Relaxed structures from a DFT study of the reaction O-H* + Ti(OiPr)4 → O-Ti(OiPr)3* + iPrOH (first ligand exchange) on amorphous HfO2 with 6.7 OH per nm²

They can include metastable forms and reference structures, such as a clean host or a free molecule. Learned potentials proposed many of the starting structures, and made any amorphous part.

A slab (C12H42Hf28O67Ti), relaxed in r2SCAN+rVV10 with the first 49 atoms held:
150
Lattice="11.0452 0 0 -0.3012 10.8186 0 0 0 32.5" pbc="T T F"
H 3.936 6.808 6
O 4.147 7.473 6.655
H 0.503 1.544 7.021
H 2.618 3.776 7.005
O 1.034 0.885 7.479
O 1.971 3.436 7.627
H 6.892 8.544 7.691
O 1.544 9.102 7.869
O 9.528 8.735 8.066
Hf 3.057 7.979 8.209
H 4.377 10.627 8.22
O 2.018 6.307 8.3
O 4.565 9.685 8.312
O 6.901 8.257 8.61
Hf -0.088 9.996 8.559
O 10.165 4.413 8.75
Hf 2.333 1.742 8.914
O 4.261 1.958 8.916
Hf 1.026 4.792 8.981
H 6.879 6.044 8.958
O 9.872 0.572 9.287
O 6.962 5.309 9.578
O 7.571 2.533 9.751
Hf 8.725 8.243 9.782
O 1.72 0.124 9.932
Hf 5.617 9.168 10.042
O 1.548 3.061 10.13
Hf 8.717 4.309 10.109
O 3.958 7.954 10.117
Hf 5.618 2.347 10.356
O 9.403 6.454 10.389
O 10.53 9.066 10.431
O 5.564 0.263 10.567
Hf 8.797 1.012 10.78
O 7.66 9.826 10.836
O 0.983 5.385 10.872
O 5.046 4.194 10.951
O 6.887 7.56 10.973
O 9.74 2.813 11.216
Hf 6.206 5.764 11.69
O 1.466 8.172 11.661
Hf 0.733 10.249 11.7
Hf -0.152 6.857 11.828
Hf 0.517 3.438 11.92
O 7.726 4.499 11.956
O 4.279 2.079 12.061
O 6.846 1.814 12.203
Hf 3.387 7.977 12.179
O 5.192 9.052 12.168
O 9.956 0.171 12.261
O 0.982 1.478 12.336
O 4.171 6.118 12.325
Hf 5.173 0.307 12.645
O 10.287 5.038 12.582
O 2.795 10.182 12.563
Hf 4.017 4.006 12.757
O 9.4 8.106 12.791
Hf 7.374 8.668 12.77
O 2.08 3.865 13.154
O 6.761 6.853 13.492
O 6.696 10.444 13.506
Hf 7.486 3.13 13.599
O 5.774 4.245 13.571
O 0.449 9.91 13.725
O 0.402 6.872 13.897
Hf 10.777 1.065 13.98
O -0.085 3.156 14.214
O 8.85 1.728 14.285
O 3.04 8.116 14.262
O 4.459 0.11 14.551
Hf 10.217 5.161 14.562
Hf 10.147 8.603 14.736
O 8.282 4.698 14.812
Hf 2.248 10.091 14.751
H 5.806 4.805 14.86
O 7.93 8.755 14.892
O 6.513 1.875 15.011
O 3.196 5.205 14.959
O 1.556 1.231 15.069
Hf 1.842 3.318 15.144
Hf 7.906 0.139 15.161
O 3.88 2.868 15.27
Hf 1.924 6.808 15.374
O 9.622 10.527 15.374
Hf 7.405 6.666 15.47
O 9.472 6.848 15.56
O 0.739 5.055 15.812
O 5.886 5.204 15.806
O 0.989 8.624 15.854
Hf 4.93 1.353 16.082
H 5.218 8.306 16.187
O 5.909 7.744 16.548
Hf 4.17 4.692 16.715
O 3.09 10.721 16.693
O 6.625 0.111 16.813
O 2.337 3.618 17.228
O 2.963 6.454 17.158
H 9.331 5.291 17.303
H 2.766 0 17.417
H 6.448 10.243 17.521
O 4.98 2.829 17.6
H 1.663 4.226 17.556
O 7.679 6.44 17.629
H 7.469 3.779 17.702
H 3.391 7.113 17.768
H 9.451 8.886 17.842
H 9.181 10.633 17.907
C 8.652 5.514 18.134
H 5.613 2.985 18.305
O 5.128 5.503 18.41
C 9.323 9.736 18.514
C 8.002 4.207 18.554
Ti 6.147 7.448 18.552
O 4.353 8.078 18.724
H 1.859 8.943 18.663
O 7.008 9.118 18.68
H 8.77 3.499 18.877
H 10.02 7.019 18.855
H 10.248 9.862 19.083
H 3.77 10.686 19.135
H 4.543 5.587 19.17
C 9.497 6.137 19.229
H 7.298 4.371 19.374
C 8.14 9.51 19.441
H 7.773 0.736 19.575
H 10.247 5.418 19.569
H 1.882 7.427 19.558
C 2.161 8.482 19.608
C 3.66 8.645 19.824
C 4.053 10.101 20.012
H 8.883 6.426 20.082
H 8.38 8.695 20.136
H 5.131 10.187 20.134
C 7.822 10.763 20.244
O 6.474 6.999 20.268
H 1.603 8.947 20.424
H 3.947 8.095 20.735
H 9.017 0.302 20.761
H 3.56 10.524 20.89
H 5.44 4.664 21.049
H 7.049 10.571 20.989
C 6.531 6.462 21.56
H 7.482 5.915 21.655
H 4.428 5.985 21.674
C 5.391 5.476 21.776
H 7.347 8.275 22.403
H 5.584 8.155 22.5
C 6.516 7.591 22.58
H 5.442 5.043 22.777
H 6.599 7.196 23.595

A slab (C12H42Hf28O67Ti), relaxed in r2SCAN+rVV10 with the first 49 atoms held:
150
Lattice="11.0452 0 0 -0.3012 10.8186 0 0 0 32.5" pbc="T T F"
H 3.936 6.808 6
O 4.147 7.473 6.655
H 0.503 1.544 7.021
H 2.618 3.776 7.005
O 1.034 0.885 7.479
O 1.971 3.436 7.627
H 6.892 8.544 7.691
O 1.544 9.102 7.869
O 9.528 8.735 8.066
Hf 3.057 7.979 8.209
H 4.377 10.627 8.22
O 2.018 6.307 8.3
O 4.565 9.685 8.312
O 6.901 8.257 8.61
Hf -0.088 9.996 8.559
O 10.165 4.413 8.75
Hf 2.333 1.742 8.914
O 4.261 1.958 8.916
Hf 1.026 4.792 8.981
H 6.879 6.044 8.958
O 9.872 0.572 9.287
O 6.962 5.309 9.578
O 7.571 2.533 9.751
Hf 8.725 8.243 9.782
O 1.72 0.124 9.932
Hf 5.617 9.168 10.042
O 1.548 3.061 10.13
Hf 8.717 4.309 10.109
O 3.958 7.954 10.117
Hf 5.618 2.347 10.356
O 9.403 6.454 10.389
O 10.53 9.066 10.431
O 5.564 0.263 10.567
Hf 8.797 1.012 10.78
O 7.66 9.826 10.836
O 0.983 5.385 10.872
O 5.046 4.194 10.951
O 6.887 7.56 10.973
O 9.74 2.813 11.216
Hf 6.206 5.764 11.69
O 1.466 8.172 11.661
Hf 0.733 10.249 11.7
Hf -0.152 6.857 11.828
Hf 0.517 3.438 11.92
O 7.726 4.499 11.956
O 4.279 2.079 12.061
O 6.846 1.814 12.203
Hf 3.387 7.977 12.179
O 5.192 9.052 12.168
O 9.956 0.17 12.261
O 0.981 1.477 12.336
O 4.17 6.118 12.323
Hf 5.175 0.308 12.644
O 10.288 5.038 12.581
O 2.795 10.181 12.562
Hf 4.016 4.007 12.755
O 9.399 8.106 12.791
Hf 7.374 8.669 12.771
O 2.08 3.862 13.154
O 6.761 6.854 13.492
O 6.696 10.444 13.507
Hf 7.485 3.13 13.6
O 5.773 4.243 13.57
O 0.449 9.91 13.725
O 0.402 6.872 13.897
Hf 10.777 1.065 13.98
O -0.085 3.156 14.215
O 8.85 1.727 14.284
O 3.041 8.114 14.262
O 4.459 0.113 14.549
Hf 10.217 5.162 14.561
Hf 10.147 8.603 14.737
Hf 2.249 10.091 14.748
O 8.281 4.698 14.81
H 5.803 4.809 14.856
O 7.93 8.755 14.893
O 6.514 1.875 15.016
O 3.195 5.202 14.959
O 1.559 1.232 15.065
Hf 1.842 3.319 15.144
Hf 7.906 0.138 15.164
O 3.881 2.867 15.278
Hf 1.926 6.807 15.375
O 9.622 10.527 15.376
Hf 7.403 6.669 15.47
O 9.471 6.849 15.558
O 0.738 5.055 15.812
O 5.884 5.208 15.801
O 0.989 8.622 15.854
Hf 4.93 1.35 16.084
H 5.191 8.275 16.185
O 5.908 7.749 16.552
Hf 4.172 4.688 16.716
O 3.088 10.715 16.688
O 6.626 0.11 16.818
O 2.337 3.62 17.23
O 2.969 6.452 17.157
H 9.318 5.28 17.28
H 2.462 10.805 17.412
H 6.443 10.237 17.52
O 4.98 2.823 17.607
H 1.664 4.23 17.558
O 7.682 6.445 17.63
H 7.461 3.784 17.718
H 3.396 7.109 17.772
H 9.456 8.91 17.86
H 9.157 10.651 17.943
C 8.658 5.514 18.122
H 5.632 2.973 18.297
O 5.15 5.5 18.397
C 9.316 9.751 18.541
C 8.006 4.214 18.561
Ti 6.143 7.44 18.557
O 4.351 8.089 18.706
H 1.84 8.932 18.678
O 7.01 9.106 18.692
H 10.051 7.012 18.801
H 8.775 3.504 18.878
H 10.239 9.886 19.11
H 3.725 10.701 19.095
H 4.626 5.492 19.204
C 9.523 6.144 19.197
H 7.315 4.387 19.389
H 10.267 5.422 19.544
C 8.135 9.496 19.463
H 7.746 0.713 19.64
H 1.903 7.42 19.58
C 2.167 8.479 19.619
C 3.667 8.665 19.808
H 8.917 6.452 20.048
C 4.043 10.129 19.968
H 8.383 8.67 20.144
H 5.122 10.234 20.057
O 6.408 7.016 20.298
C 7.801 10.727 20.291
H 1.618 8.94 20.443
H 3.97 8.137 20.726
H 8.989 0.262 20.821
H 3.568 10.554 20.856
H 7.027 10.509 21.029
H 5.445 4.693 21.229
H 4.16 5.925 21.261
C 6.154 6.69 21.639
C 5.093 5.6 21.727
H 7.839 5.361 21.875
H 5.773 7.596 22.136
C 7.441 6.269 22.333
H 8.194 7.054 22.257
H 4.877 5.356 22.769
H 7.253 6.071 23.39

A slab (C12H42Hf28O67Ti), relaxed in r2SCAN+rVV10 with the first 49 atoms held:
150
Lattice="11.0452 0 0 -0.3012 10.8186 0 0 0 32.5" pbc="T T F"
H 3.936 6.808 6
O 4.147 7.473 6.655
H 0.503 1.544 7.021
H 2.618 3.776 7.005
O 1.034 0.885 7.479
O 1.971 3.436 7.627
H 6.892 8.544 7.691
O 1.544 9.102 7.869
O 9.528 8.735 8.066
Hf 3.057 7.979 8.209
H 4.377 10.627 8.22
O 2.018 6.307 8.3
O 4.565 9.685 8.312
O 6.901 8.257 8.61
Hf -0.088 9.996 8.559
O 10.165 4.413 8.75
Hf 2.333 1.742 8.914
O 4.261 1.958 8.916
Hf 1.026 4.792 8.981
H 6.879 6.044 8.958
O 9.872 0.572 9.287
O 6.962 5.309 9.578
O 7.571 2.533 9.751
Hf 8.725 8.243 9.782
O 1.72 0.124 9.932
Hf 5.617 9.168 10.042
O 1.548 3.061 10.13
Hf 8.717 4.309 10.109
O 3.958 7.954 10.117
Hf 5.618 2.347 10.356
O 9.403 6.454 10.389
O 10.53 9.066 10.431
O 5.564 0.263 10.567
Hf 8.797 1.012 10.78
O 7.66 9.826 10.836
O 0.983 5.385 10.872
O 5.046 4.194 10.951
O 6.887 7.56 10.973
O 9.74 2.813 11.216
Hf 6.206 5.764 11.69
O 1.466 8.172 11.661
Hf 0.733 10.249 11.7
Hf -0.152 6.857 11.828
Hf 0.517 3.438 11.92
O 7.726 4.499 11.956
O 4.279 2.079 12.061
O 6.846 1.814 12.203
Hf 3.387 7.977 12.179
O 5.192 9.052 12.168
O 9.957 0.17 12.263
O 0.981 1.479 12.337
O 4.17 6.118 12.325
Hf 5.173 0.306 12.642
O 10.288 5.038 12.583
O 2.795 10.18 12.561
Hf 4.016 4.003 12.755
O 9.403 8.106 12.788
Hf 7.377 8.669 12.769
O 2.079 3.867 13.153
O 6.764 6.855 13.489
O 6.695 10.445 13.504
Hf 7.488 3.132 13.6
O 5.775 4.244 13.566
O 0.449 9.914 13.727
O 0.406 6.873 13.897
Hf 10.78 1.066 13.984
O -0.084 3.158 14.219
O 8.851 1.725 14.278
O 3.043 8.117 14.266
O 4.455 0.122 14.545
Hf 10.217 5.163 14.564
Hf 10.148 8.606 14.737
O 8.282 4.697 14.813
H 5.793 4.833 14.835
Hf 2.249 10.094 14.751
O 7.941 8.761 14.883
O 6.524 1.879 15.027
O 3.187 5.208 14.963
O 1.559 1.236 15.069
Hf 1.843 3.327 15.146
Hf 7.906 0.138 15.158
O 3.883 2.875 15.261
Hf 1.922 6.813 15.379
O 9.624 10.53 15.391
Hf 7.409 6.675 15.471
O 9.476 6.851 15.556
O 0.737 5.059 15.819
O 5.868 5.241 15.778
O 0.99 8.629 15.856
Hf 4.926 1.36 16.076
H 5.123 8.103 16.218
O 5.958 7.782 16.573
Hf 4.179 4.699 16.714
O 3.085 10.732 16.693
O 6.608 0.088 16.8
O 2.347 3.625 17.23
O 2.995 6.479 17.154
H 9.335 5.237 17.271
H 2.752 0.029 17.407
H 6.365 10.146 17.421
O 4.994 2.838 17.592
H 1.669 4.226 17.563
O 7.696 6.402 17.61
H 7.536 3.738 17.818
H 3.413 7.119 17.789
H 9.176 10.475 17.832
C 8.696 5.512 18.118
H 5.635 3.001 18.288
O 5.166 5.505 18.383
C 8.066 4.23 18.637
H 10.09 7.057 18.639
Ti 6.224 7.437 18.586
H 1.952 8.996 18.694
O 7.107 9.064 18.711
O 4.416 8.069 18.752
H 9.796 9.233 18.921
C 9.233 10.168 18.878
H 8.843 3.554 19.004
H 3.958 10.7 18.99
C 9.581 6.222 19.124
H 4.61 5.567 19.165
H 7.621 0.127 19.436
H 10.091 0.114 19.425
H 7.361 4.443 19.443
H 10.34 5.537 19.511
C 7.852 9.98 19.487
H 1.969 7.529 19.669
C 2.265 8.581 19.657
C 3.772 8.724 19.83
C 4.196 10.183 19.921
H 8.991 6.599 19.96
H 5.269 10.264 20.086
O 6.449 6.935 20.309
H 1.728 9.098 20.455
H 3.678 10.683 20.743
H 4.064 8.229 20.771
C 7.945 9.559 20.945
H 8.512 8.632 21.034
H 5.295 4.621 21.101
H 4.128 5.962 21.209
H 6.957 9.4 21.377
H 8.456 10.335 21.519
C 6.183 6.521 21.622
H 7.762 5.049 21.705
C 5.028 5.527 21.651
H 5.89 7.413 22.199
C 7.435 5.933 22.256
H 8.248 6.659 22.255
H 4.792 5.246 22.679
H 7.234 5.644 23.29

A slab (C12H42Hf28O67Ti), relaxed in r2SCAN+rVV10 with the first 49 atoms held:
150
Lattice="11.0452 0 0 -0.3012 10.8186 0 0 0 32.5" pbc="T T F"
H 3.936 6.808 6
O 4.146 7.474 6.655
H 0.503 1.544 7.021
H 2.618 3.776 7.006
O 1.034 0.885 7.479
O 1.971 3.436 7.627
H 6.892 8.544 7.691
O 1.544 9.102 7.87
O 9.528 8.735 8.066
Hf 3.057 7.979 8.209
H 4.377 10.627 8.22
O 2.018 6.307 8.3
O 4.565 9.685 8.312
O 6.901 8.256 8.61
Hf -0.088 9.996 8.558
O 10.165 4.413 8.75
Hf 2.333 1.742 8.914
O 4.261 1.958 8.916
Hf 1.026 4.792 8.981
H 6.879 6.044 8.958
O 9.872 0.572 9.287
O 6.962 5.309 9.578
O 7.57 2.533 9.751
Hf 8.725 8.243 9.782
O 1.72 0.124 9.932
Hf 5.617 9.168 10.042
O 1.548 3.061 10.13
Hf 8.717 4.309 10.109
O 3.958 7.954 10.117
Hf 5.618 2.347 10.356
O 9.403 6.454 10.39
O 10.53 9.066 10.431
O 5.564 0.263 10.567
Hf 8.797 1.012 10.78
O 7.66 9.826 10.836
O 0.983 5.385 10.872
O 5.046 4.194 10.951
O 6.887 7.56 10.973
O 9.74 2.813 11.216
Hf 6.206 5.764 11.69
O 1.466 8.172 11.661
Hf 0.732 10.249 11.7
Hf -0.152 6.857 11.828
Hf 0.517 3.438 11.92
O 7.726 4.499 11.956
O 4.279 2.08 12.061
O 6.846 1.814 12.203
Hf 3.387 7.977 12.179
O 5.192 9.052 12.168
O 9.966 0.171 12.26
O 0.984 1.483 12.341
O 4.169 6.117 12.327
Hf 5.169 0.301 12.635
O 10.291 5.036 12.584
O 2.798 10.18 12.557
Hf 4.009 4.004 12.736
O 9.406 8.109 12.789
Hf 7.377 8.663 12.772
O 2.079 3.87 13.167
O 6.774 6.848 13.484
O 6.691 10.444 13.508
Hf 7.477 3.135 13.611
O 5.753 4.227 13.573
O 0.453 9.916 13.73
O 0.412 6.867 13.89
Hf 10.786 1.071 13.989
O -0.08 3.158 14.236
O 8.85 1.723 14.258
O 3.032 8.12 14.25
O 4.431 0.179 14.532
Hf 10.212 5.156 14.565
Hf 10.148 8.612 14.741
O 8.267 4.703 14.794
H 5.711 4.928 14.809
Hf 2.251 10.104 14.751
O 7.941 8.756 14.884
O 3.173 5.197 15.013
O 1.571 1.236 15.074
O 6.56 1.884 15.102
Hf 7.906 0.136 15.155
Hf 1.85 3.349 15.172
O 3.887 2.88 15.343
Hf 1.911 6.813 15.353
O 9.625 10.533 15.398
Hf 7.426 6.674 15.483
O 9.488 6.852 15.545
O 5.792 5.346 15.739
O 0.73 5.066 15.824
O 0.988 8.623 15.86
Hf 4.927 1.345 16.096
H 5.147 7.62 16.544
O 6.076 7.833 16.7
O 3.108 10.693 16.704
O 6.228 10.749 16.733
Hf 4.197 4.68 16.778
H 9.35 4.88 17.023
H 6.085 9.821 17.004
O 3.048 6.522 17.115
O 2.342 3.64 17.267
H 2.494 10.777 17.439
O 7.778 6.079 17.52
O 5.046 2.833 17.634
H 1.66 4.223 17.622
H 7.596 3.449 17.793
C 8.822 5.196 17.932
H 3.116 6.937 17.979
H 10.528 9.255 18.225
H 8.417 10.542 18.172
H 5.692 2.885 18.342
H 10.256 6.753 18.291
O 5.065 5.607 18.422
H 3.562 8.827 18.37
C 8.237 3.93 18.537
O 7.988 8.609 18.625
Ti 6.67 7.368 18.677
H 9.036 3.233 18.801
C 9.844 5.889 18.814
H 10.659 5.196 19.043
C 8.584 9.827 18.993
H 5.532 5.111 19.102
H 4.823 0.095 19.25
C 10.084 9.627 19.152
O 5.309 8.394 19.317
H 7.669 4.164 19.441
C 3.981 8.827 19.39
H 10.566 10.575 19.407
H 9.392 6.222 19.748
H 10.282 8.907 19.95
C 3.937 10.26 19.9
H 2.909 10.629 19.936
H 3.292 6.853 19.968
H 6.86 10.502 20.094
O 6.994 6.405 20.22
C 7.932 10.384 20.248
C 3.168 7.893 20.28
H 2.107 8.153 20.252
H 8.665 0.534 20.509
H 4.355 10.311 20.908
H 8.084 9.698 21.086
H 3.518 7.966 21.313
H 4.841 5.475 21.453
C 6.673 6.613 21.577
H 6.143 7.574 21.668
H 6.258 4.533 21.959
H 8.611 7.46 22.006
C 5.753 5.498 22.052
H 8.491 5.722 22.315
C 7.958 6.673 22.388
H 5.472 5.638 23.098
H 7.748 6.875 23.44

A slab (C9H34Hf28O66Ti), relaxed in r2SCAN+rVV10 with the first 49 atoms held:
138
Lattice="11.0452 0 0 -0.3012 10.8186 0 0 0 32.5" pbc="T T F"
H 3.936 6.808 6
O 4.147 7.473 6.655
H 0.503 1.544 7.021
H 2.618 3.776 7.005
O 1.034 0.885 7.479
O 1.971 3.436 7.627
H 6.892 8.544 7.691
O 1.544 9.102 7.869
O 9.528 8.735 8.066
Hf 3.057 7.979 8.209
H 4.377 10.627 8.22
O 2.018 6.307 8.3
O 4.565 9.685 8.312
O 6.901 8.257 8.61
Hf -0.088 9.996 8.559
O 10.165 4.413 8.75
Hf 2.333 1.742 8.914
O 4.261 1.958 8.916
Hf 1.026 4.792 8.981
H 6.879 6.044 8.958
O 9.872 0.572 9.287
O 6.962 5.309 9.578
O 7.571 2.533 9.751
Hf 8.725 8.243 9.782
O 1.72 0.124 9.932
Hf 5.617 9.168 10.042
O 1.548 3.061 10.13
Hf 8.717 4.309 10.109
O 3.958 7.954 10.117
Hf 5.618 2.347 10.356
O 9.403 6.454 10.389
O 10.53 9.066 10.431
O 5.564 0.263 10.567
Hf 8.797 1.012 10.78
O 7.66 9.826 10.836
O 0.983 5.385 10.872
O 5.046 4.194 10.951
O 6.887 7.56 10.973
O 9.74 2.813 11.216
Hf 6.206 5.764 11.69
O 1.466 8.172 11.661
Hf 0.733 10.249 11.7
Hf -0.152 6.857 11.828
Hf 0.517 3.438 11.92
O 7.726 4.499 11.956
O 4.279 2.079 12.061
O 6.846 1.814 12.203
Hf 3.387 7.977 12.179
O 5.192 9.052 12.168
O 9.951 0.166 12.267
O 0.98 1.471 12.335
O 4.174 6.116 12.319
O 2.798 10.187 12.543
Hf 5.147 0.299 12.63
O 10.316 5.038 12.65
Hf 7.379 8.703 12.746
Hf 4.036 4.02 12.767
O 9.405 8.093 12.785
O 2.106 3.85 13.133
O 6.708 6.898 13.467
O 6.691 10.466 13.497
Hf 7.476 3.123 13.597
O 5.774 4.234 13.626
O 0.454 9.901 13.724
O 0.393 6.882 13.935
Hf 10.795 1.06 13.987
O -0.026 3.143 14.227
O 3.073 8.136 14.223
O 8.874 1.738 14.265
O 4.439 0.158 14.533
O 8.225 4.742 14.726
Hf 10.193 5.091 14.664
Hf 10.164 8.567 14.736
O 7.951 8.759 14.83
Hf 2.251 10.103 14.757
H 5.813 4.829 14.99
O 3.238 5.173 14.961
Hf 7.932 0.129 15.146
O 1.601 1.211 15.064
O 6.594 1.867 15.137
Hf 1.923 3.297 15.123
O 3.933 2.831 15.313
Hf 1.996 6.85 15.333
Hf 7.404 6.689 15.364
O 9.646 10.507 15.386
O 9.444 6.826 15.626
O 0.842 5.116 15.788
O 1.038 8.637 15.847
O 5.897 5.267 15.907
Hf 4.957 1.287 16.104
H 8.068 3.437 16.638
O 6.245 10.644 16.693
O 3.128 10.656 16.716
Hf 4.15 4.632 16.805
O 10.006 3.993 16.862
O 6.624 7.658 16.947
H 6.157 9.702 16.946
O 3.154 6.552 17.038
H 9.555 1.439 17.157
O 2.238 3.711 17.193
C 8.81 3.45 17.441
H 6.009 7.174 17.514
H 2.534 10.694 17.47
O 4.957 2.731 17.66
Ti 0.586 4.519 17.742
C 9.034 2.026 17.921
H 3.166 6.91 17.929
H 10.574 8.69 18.03
H 8.077 1.547 18.144
H 8.081 5.359 18.177
O 0.545 6.235 18.282
H 9.313 7.552 18.535
H 5.184 2.723 18.591
C 8.301 4.355 18.551
O 4.755 5.391 18.588
H 2.357 1.757 18.672
H 0.772 0.971 18.805
H 9.648 2.004 18.823
C 10.2 8.093 18.866
H 1.861 8.471 18.865
H 7.38 3.939 18.969
H 5.47 5.037 19.119
O 0.479 3.582 19.276
C 0.243 7.138 19.328
C 1.582 1.436 19.372
H 9.037 4.432 19.356
C 1.514 7.877 19.717
H 9.915 8.767 19.678
H 2.298 7.175 20.013
H 1.995 0.694 20.06
C 1.08 2.648 20.148
H 2.954 3.702 20.195
H -0.115 6.553 20.189
H 1.326 8.554 20.553
H 0.306 2.326 20.86
C 2.203 3.342 20.904
H 1.818 4.2 21.457
H 2.677 2.657 21.61

A slab (C9H34Hf28O66Ti), relaxed in r2SCAN+rVV10 with the first 49 atoms held:
138
Lattice="11.0452 0 0 -0.3012 10.8186 0 0 0 32.5" pbc="T T F"
H 3.936 6.808 6
O 4.147 7.473 6.655
H 0.503 1.544 7.021
H 2.618 3.776 7.005
O 1.034 0.885 7.479
O 1.971 3.436 7.627
H 6.892 8.544 7.691
O 1.544 9.102 7.869
O 9.528 8.735 8.066
Hf 3.057 7.979 8.209
H 4.377 10.627 8.22
O 2.018 6.307 8.3
O 4.565 9.685 8.312
O 6.901 8.257 8.61
Hf -0.088 9.996 8.559
O 10.165 4.413 8.75
Hf 2.333 1.742 8.914
O 4.261 1.958 8.916
Hf 1.026 4.792 8.981
H 6.879 6.044 8.958
O 9.872 0.572 9.287
O 6.962 5.309 9.578
O 7.571 2.533 9.751
Hf 8.725 8.243 9.782
O 1.72 0.124 9.932
Hf 5.617 9.168 10.042
O 1.548 3.061 10.13
Hf 8.717 4.309 10.109
O 3.958 7.954 10.117
Hf 5.618 2.347 10.356
O 9.403 6.454 10.389
O 10.53 9.066 10.431
O 5.564 0.263 10.567
Hf 8.797 1.012 10.78
O 7.66 9.826 10.836
O 0.983 5.385 10.872
O 5.046 4.194 10.951
O 6.887 7.56 10.973
O 9.74 2.813 11.216
Hf 6.206 5.764 11.69
O 1.466 8.172 11.661
Hf 0.733 10.249 11.7
Hf -0.152 6.857 11.828
Hf 0.517 3.438 11.92
O 7.726 4.499 11.956
O 4.279 2.079 12.061
O 6.846 1.814 12.203
Hf 3.387 7.977 12.179
O 5.192 9.052 12.168
O 9.954 0.166 12.266
O 0.982 1.472 12.338
O 4.173 6.116 12.32
O 2.799 10.185 12.543
Hf 5.149 0.299 12.629
O 10.318 5.037 12.652
Hf 7.38 8.704 12.746
Hf 4.036 4.018 12.764
O 9.406 8.093 12.787
O 2.105 3.856 13.133
O 6.706 6.901 13.466
O 6.691 10.466 13.498
Hf 7.476 3.124 13.597
O 5.773 4.236 13.623
O 0.455 9.901 13.726
O 0.394 6.878 13.938
Hf 10.796 1.06 13.989
O -0.024 3.143 14.233
O 3.075 8.137 14.225
O 8.874 1.739 14.26
O 4.437 0.166 14.529
O 8.222 4.75 14.717
Hf 10.191 5.091 14.669
Hf 10.164 8.569 14.739
O 7.951 8.761 14.831
Hf 2.254 10.102 14.756
H 5.808 4.834 14.985
O 3.236 5.176 14.965
Hf 7.932 0.132 15.147
O 1.602 1.21 15.069
O 6.595 1.869 15.136
Hf 1.926 3.297 15.124
O 3.934 2.833 15.308
Hf 1.995 6.847 15.328
Hf 7.402 6.693 15.364
O 9.646 10.51 15.389
O 9.443 6.829 15.629
O 0.836 5.115 15.805
O 5.891 5.274 15.902
O 1.036 8.633 15.85
Hf 4.957 1.291 16.103
H 8.009 3.559 16.651
O 3.14 10.647 16.711
O 6.239 10.643 16.688
Hf 4.147 4.638 16.809
O 9.977 4.006 16.856
O 6.621 7.657 16.949
H 6.148 9.701 16.941
H 9.422 1.482 17.139
O 3.12 6.542 17.052
O 2.24 3.699 17.192
C 8.76 3.517 17.442
H 6.01 7.168 17.517
H 2.549 10.677 17.469
O 4.973 2.744 17.652
Ti 0.573 4.483 17.743
H 1.214 1.158 17.946
C 8.909 2.079 17.902
H 3.152 6.906 17.94
H 10.575 8.614 18.035
H 7.927 1.642 18.097
H 8.132 5.446 18.224
O 0.514 6.144 18.408
H 5.256 2.746 18.567
C 8.32 4.429 18.577
O 4.771 5.42 18.573
H 9.306 7.508 18.592
H 9.505 2.017 18.812
H 1.849 8.416 18.848
C 10.199 8.055 18.896
C 1.117 1.039 19.028
H 7.397 4.044 19.019
H 5.482 5.07 19.111
H 0.125 0.636 19.24
O 0.511 3.378 19.182
H 1.852 0.309 19.382
H 9.079 4.462 19.364
C 0.235 7.112 19.398
H 2.382 2.679 19.557
C 1.34 2.372 19.732
C 1.518 7.86 19.731
H 9.923 8.764 19.68
H 2.304 7.169 20.045
H -0.119 6.581 20.295
H 1.345 8.575 20.538
C 1.077 2.28 21.225
H 0.038 1.993 21.404
H 1.726 1.533 21.686
H 1.257 3.242 21.706
